Relaxed crystal structures

Mg2ScSbO6 (R-3), relaxed in r2SCAN:
{"group": "R-3", "cell": {"a": 5.222, "c": 14.532}, "sites": [["Sc", "3a", 0, 0, 0], ["Mg", "6c", 0, 0, 0.1988], ["Sb", "3b", 0, 0, 0.5], ["O", "18f", -0.0077, 0.3651, 0.2396]]}

LuMg2SbO6 (R-3), relaxed in r2SCAN:
{"group": "R-3", "cell": {"a": 5.24, "c": 15.343}, "sites": [["Lu", "3a", 0, 0, 0], ["Mg", "6c", 0, 0, 0.1934], ["Sb", "3b", 0, 0, 0.5], ["O", "18f", -0.0032, 0.3626, 0.2363]]}

LiSbO3 (R-3), relaxed in r2SCAN:
{"group": "R-3", "cell": {"a": 5.14, "c": 13.547}, "sites": [["Sb", "3a", 0, 0, 0], ["Li", "6c", 0, 0, 0.2233], ["Sb", "3b", 0, 0, 0.5], ["O", "18f", -0.0058, 0.3671, 0.2475]]}

MgSc2SnO6 (R-3), relaxed in r2SCAN:
{"group": "R-3", "cell": {"a": 5.371, "c": 14.361}, "sites": [["Mg", "3a", 0, 0, 0], ["Sc", "6c", 0, 0, 0.2021], ["Sn", "3b", 0, 0, 0.5], ["O", "18f", -0.0208, 0.3572, 0.2396]]}

Mg2AlSbO6 (R-3), relaxed in r2SCAN:
{"group": "R-3", "cell": {"a": 5.149, "c": 13.253}, "sites": [["Al", "3a", 0, 0, 0], ["Mg", "6c", 0, 0, 0.2096], ["Sb", "3b", 0, 0, 0.5], ["O", "18f", -0.0188, 0.3696, 0.246]]}

Ca2AlSbO6 (R-3), relaxed in r2SCAN:
{"group": "R-3", "cell": {"a": 5.407, "c": 13.092}, "sites": [["Al", "3a", 0, 0, 0], ["Ca", "6c", 0, 0, 0.2487], ["Sb", "3b", 0, 0, 0.5], ["O", "18f", -0.0057, 0.4288, 0.2513]]}

NdMg2SbO6 (R-3), relaxed in r2SCAN:
{"group": "R-3", "cell": {"a": 5.258, "c": 16.57}, "sites": [["Nd", "3a", 0, 0, 0], ["Mg", "6c", 0, 0, 0.1867], ["Sb", "3b", 0, 0, 0.5], ["O", "18f", 0.0023, 0.3592, 0.2315]]}

Li2HfTeO6 (R-3), relaxed in r2SCAN:
{"group": "R-3", "cell": {"a": 5.144, "c": 14.014}, "sites": [["Hf", "3a", 0, 0, 0], ["Li", "6c", 0, 0, 0.2159], ["Te", "3b", 0, 0, 0.5], ["O", "18f", 0.0088, 0.378, 0.2439]]}
